Relaxed crystal structures

Sc2Se2S (C2/m), relaxed in r2SCAN:
{"group": "C2/m", "cell": {"a": 6.524, "b": 11.458, "c": 6.487, "beta": 107.19}, "sites": [["Sc", "2a", 0, 0, 0], ["Sc", "2d", 0, 0.5, 0.5], ["Sc", "4g", 0, 0.3376, 0], ["Se", "8j", 0.2422, 0.164, 0.252], ["S", "4i", 0.2746, 0, 0.7685]]}

ScInS3 (C2/m), relaxed in r2SCAN:
{"group": "C2/m", "cell": {"a": 6.586, "b": 11.136, "c": 6.553, "beta": 110.04}, "sites": [["In", "2a", 0, 0, 0], ["In", "2d", 0, 0.5, 0.5], ["Sc", "4g", 0, 0.3353, 0], ["S", "8j", 0.2507, 0.163, 0.231], ["S", "4i", 0.2736, 0, 0.7537]]}

Sc2SeS2 (C2/m), relaxed in r2SCAN:
{"group": "C2/m", "cell": {"a": 6.546, "b": 11.16, "c": 6.55, "beta": 111.42}, "sites": [["Sc", "2a", 0, 0, 0], ["Sc", "2d", 0, 0.5, 0.5], ["Sc", "4g", 0, 0.3289, 0], ["S", "8j", 0.2582, 0.1611, 0.2333], ["Se", "4i", 0.2459, 0, 0.7399]]}

CaScO2Cl (C2/m), relaxed in r2SCAN:
{"group": "C2/m", "cell": {"a": 10.83, "b": 3.899, "c": 8.43, "beta": 103.3}, "sites": [["Ca", "4i", 0.1126, 0, 0.2956], ["Sc", "4i", 0.3644, 0, 0.0132], ["O", "4i", 0.1821, 0, 0.0555], ["O", "4i", 0.4672, 0, 0.8296], ["Cl", "4i", 0.1646, 0, 0.6344]]}
